Relaxed point defects in ZnBeO2 (Pna21)

Each is one defect in a periodic cell, named by the atoms that it adds and removes. Nearby atoms may have rearranged, and its site needn't be the most stable one. Unless it was free, the lattice is the bulk crystal's, which may come from another functional.

One Zn vacancy (Be32O64Zn31, net moment 2 μB), relaxed in r2SCAN+rVV10:
127
Lattice="0 5.9544 -9.5433 0 0 -19.0866 -10.06 -11.9088 9.5433" pbc="T T T"
Zn -0.424 5.259 -26.364
O -0.555 5.042 -24.335
Zn -2.062 2.249 -23.875
O -1.957 2.066 -21.91
Zn -5.474 -0.732 -21.479
Be -2.864 0.743 -21.471
Be -0.35 2.247 -21.485
Zn -0.44 5.239 -21.511
O -0.278 2.523 -19.892
O -2.766 0.558 -19.837
O -5.585 -0.907 -19.513
O -0.552 5.05 -19.535
Zn -7.186 -3.755 -19.097
Be -4.707 -2.241 -19.076
Be -2.179 -0.769 -19.082
Zn -1.973 2.181 -19.09
O -2.27 -0.574 -17.452
O -4.778 -2.405 -17.442
O -6.99 -3.886 -17.131
O -1.956 2.061 -17.127
Be -7.889 -5.201 -16.693
Be -5.389 -3.721 -16.698
Zn -2.964 -2.248 -16.714
Zn -5.478 -0.73 -16.71
Be -2.872 0.744 -16.695
Be -0.36 2.25 -16.695
Zn -0.453 5.223 -16.704
O -5.282 -3.546 -15.06
O -2.776 0.574 -15.062
O -7.765 -5.376 -15.046
O -0.276 2.443 -15.045
O -3.068 -2.063 -14.75
O -5.583 -0.913 -14.744
O -0.547 5.057 -14.743
Be -9.702 -8.173 -14.341
Be -7.174 -6.702 -14.306
Zn -4.575 -5.221 -14.329
Zn -7.086 -3.695 -14.318
Be -4.667 -2.23 -14.309
Be -2.149 -0.746 -14.33
Zn -2.076 2.243 -14.317
O -9.799 -8.343 -12.706
O -7.281 -6.524 -12.673
O -4.766 -2.402 -12.672
O -2.255 -0.573 -12.685
O -4.469 -5.041 -12.361
O -6.986 -3.882 -12.354
O -1.963 2.061 -12.353
Zn -8.001 -8.194 -11.942
Be -7.901 -5.203 -11.939
Be -5.38 -3.721 -11.925
Zn -2.958 -2.245 -11.929
Zn -5.491 -0.735 -11.931
Be -2.877 0.739 -11.926
Be -0.358 2.24 -11.94
Zn -0.422 5.283 -11.843
O -7.803 -5.381 -10.298
O -5.281 -3.553 -10.29
O -2.784 0.554 -10.29
O -0.257 2.372 -10.295
O -8.088 -8.01 -9.971
O -3.047 -2.1 -9.96
O -5.586 -0.92 -9.965
O -0.642 4.883 -9.99
Zn -4.566 -5.22 -9.552
Zn -7.085 -3.711 -9.556
Zn -2.073 2.234 -9.563
Be -9.673 -8.176 -9.532
Be -7.179 -6.697 -9.539
Be -4.66 -2.247 -9.533
Be -2.163 -0.762 -9.538
O -9.799 -8.351 -7.908
O -7.287 -6.523 -7.904
O -4.771 -2.408 -7.9
O -2.255 -0.575 -7.906
O -4.475 -5.039 -7.586
O -6.988 -3.891 -7.588
O -1.959 2.06 -7.594
O -9.492 -10.971 -7.417
Zn -7.992 -8.198 -7.163
Be -7.899 -5.208 -7.153
Be -5.384 -3.724 -7.151
Zn -2.963 -2.249 -7.168
Zn -5.483 -0.734 -7.171
Be -2.872 0.743 -7.155
Be -0.359 2.232 -7.155
O -7.799 -5.379 -5.521
O -5.281 -3.549 -5.515
O -2.766 0.572 -5.519
O -0.254 2.405 -5.526
O -8.101 -8.013 -5.198
O -3.064 -2.058 -5.196
O -5.575 -0.917 -5.2
Zn -9.608 -11.172 -4.848
Be -7.186 -6.697 -4.77
Zn -4.579 -5.224 -4.774
Zn -7.092 -3.705 -4.788
Be -4.666 -2.232 -4.763
Be -2.145 -0.739 -4.757
Be -9.703 -8.16 -4.746
O -9.813 -8.327 -3.113
O -7.292 -6.524 -3.142
O -4.771 -2.408 -3.125
O -2.232 -0.567 -3.124
O -9.499 -10.98 -2.855
O -4.482 -5.041 -2.807
O -6.997 -3.884 -2.826
Zn -8.001 -8.191 -2.394
Be -7.911 -5.208 -2.383
Be -5.4 -3.722 -2.375
Zn -2.955 -2.233 -2.4
O -7.743 -5.398 -0.785
O -5.338 -3.555 -0.733
O -8.106 -8.03 -0.426
O -3.107 -2.092 -0.433
Zn -9.594 -11.186 -0.002
Be -9.694 -8.205 0.015
Be -7.231 -6.7 0.017
Zn -4.595 -5.218 -0.011
O -9.794 -8.371 1.641
O -7.293 -6.521 1.644
O -9.504 -10.999 1.954
O -4.475 -5.041 1.957
Zn -7.991 -8.197 2.374
O -8.092 -8.011 4.335
Zn -9.604 -11.168 4.764
O -9.503 -10.979 6.726
